Relaxed point defects in MnFe8 (R-3)

Each is one defect in a periodic cell, named by the atoms that it adds and removes. Nearby atoms may have rearranged, and its site needn't be the most stable one. Unless it was free, the lattice is the bulk crystal's, which may come from another functional.

One Mn vacancy (Fe64Mn7, net moment 197.2 μB), relaxed in r2SCAN:
71
Lattice="7.0786 4.0868 5.022 -7.0786 4.0868 5.022 0 -8.1736 5.022" pbc="T T T"
Fe -0.001 0 2.476
Fe -1.215 -2.02 3.355
Fe 2.356 -0.041 3.355
Fe -1.143 2.062 3.355
Fe 1.136 -2.066 4.163
Fe -2.359 0.049 4.163
Fe 1.221 2.018 4.163
Mn -3.516 -2.056 5.011
Mn 3.538 -2.015 5.011
Fe -0.001 0 4.993
Mn -0.024 4.073 5.011
Fe 0.025 -4.084 5.059
Fe -3.55 2.02 5.059
Fe 3.524 2.064 5.059
Fe -1.188 -6.144 5.839
Fe 5.914 2.044 5.839
Fe -4.728 4.101 5.839
Fe 2.396 -4.123 5.911
Fe -1.114 -2.028 5.881
Fe -4.77 -0.014 5.911
Fe 2.313 0.05 5.881
Fe -1.2 1.979 5.881
Fe 2.371 4.138 5.911
Fe -2.339 -4.057 6.647
Fe 4.682 0.004 6.647
Fe -2.345 4.054 6.647
Fe 1.153 -6.138 6.696
Fe 1.245 -2.061 6.687
Fe -2.409 -0.047 6.687
Fe -5.893 2.07 6.696
Fe 1.162 2.11 6.687
Fe 4.738 4.068 6.696
Fe 0.008 -4.09 7.501
Fe -3.547 2.038 7.501
Fe 3.538 2.053 7.501
Fe -3.568 -2.077 7.563
Fe 3.582 -2.051 7.563
Mn -0.001 0 7.575
Fe -0.016 4.128 7.563
Fe -4.945 -4.068 8.319
Fe 5.995 -2.247 8.319
Fe -1.052 6.317 8.319
Fe 2.311 -4.044 8.419
Fe -1.193 -2.113 8.381
Fe -4.659 0.02 8.419
Fe 2.425 0.025 8.381
Fe -1.235 2.089 8.381
Fe 2.346 4.025 8.419
Fe -2.453 -4.121 9.158
Fe 1.173 -1.971 9.211
Fe 4.794 -0.063 9.158
Fe -2.294 -0.03 9.211
Fe 1.12 2.002 9.211
Fe -2.344 4.185 9.158
Fe 4.653 -4.102 9.25
Fe -5.88 -1.978 9.25
Fe 1.225 6.081 9.25
Fe 3.553 -2.055 10.014
Fe -3.557 -2.05 10.014
Fe 0.002 4.105 10.014
Fe -0.001 0 10.209
Fe -1.27 -2.06 10.851
Fe 2.418 -0.069 10.851
Fe -1.15 2.13 10.851
Fe 1.055 -1.942 11.759
Fe -2.211 0.057 11.759
Fe 1.153 1.886 11.759
Mn -3.505 -2.017 12.56
Mn 3.499 -2.026 12.56
Mn 0.004 4.044 12.56
Fe -0.001 0 14.959

One Fe vacancy (Fe63Mn8, net moment 197.8 μB), relaxed in r2SCAN:
71
Lattice="7.0786 4.0868 5.022 -7.0786 4.0868 5.022 0 -8.1736 5.022" pbc="T T T"
Mn 0 0 0.185
Mn -0.002 -4.053 2.502
Mn -3.509 2.029 2.502
Mn 3.511 2.024 2.502
Fe -1.15 -1.888 3.292
Fe 2.21 -0.052 3.292
Fe -1.06 1.94 3.292
Fe 1.152 -2.126 4.21
Fe -2.417 0.065 4.21
Fe 1.265 2.061 4.21
Fe 0 0 4.837
Fe -0.002 -4.09 5.046
Fe -3.541 2.047 5.046
Fe 3.543 2.043 5.046
Fe -1.252 -6.045 5.818
Fe -1.122 -1.997 5.845
Fe 2.291 0.027 5.845
Fe 5.862 1.939 5.818
Fe -1.168 1.97 5.845
Fe -4.61 4.107 5.818
Fe 2.347 -4.177 5.903
Fe -4.791 0.056 5.903
Fe 2.444 4.121 5.903
Fe -2.359 -4.011 6.65
Fe 4.653 -0.037 6.65
Fe -2.294 4.048 6.65
Fe 1.063 -6.28 6.746
Fe 1.231 -2.087 6.679
Fe -2.423 -0.022 6.679
Fe 1.192 2.11 6.679
Fe -5.97 2.22 6.746
Fe 4.907 4.06 6.746
Fe 0.005 -4.117 7.502
Mn 0 0 7.476
Fe -3.568 2.054 7.502
Fe 3.563 2.063 7.502
Fe -3.54 -2.046 7.562
Fe 3.542 -2.043 7.562
Fe -0.002 4.089 7.562
Fe -4.742 -4.064 8.38
Fe 2.329 -4.053 8.41
Fe -1.168 -2.1 8.376
Fe 5.89 -2.075 8.38
Fe -4.675 0.01 8.41
Fe 2.403 0.039 8.376
Fe -1.235 2.062 8.376
Fe 2.346 4.044 8.41
Fe -1.148 6.139 8.38
Fe -2.372 -4.134 9.157
Fe 4.704 -4.1 9.233
Fe -5.903 -2.024 9.233
Fe 1.192 -1.979 9.18
Fe -2.31 -0.042 9.18
Fe 4.767 0.013 9.157
Fe 1.118 2.022 9.18
Fe -2.394 4.122 9.157
Fe 1.199 6.124 9.233
Fe -3.511 -2.048 10.003
Fe 3.529 -2.017 10.003
Fe -0.018 4.065 10.003
Mn 0.022 -4.071 10.053
Fe 0 0 10.062
Mn -3.536 2.016 10.053
Mn 3.514 2.054 10.053
Fe -1.217 -2.013 10.904
Fe 2.352 -0.048 10.904
Fe -1.135 2.061 10.904
Fe 1.138 -2.061 11.709
Fe -2.354 0.045 11.709
Fe 1.216 2.016 11.709
Fe 0 0 12.594
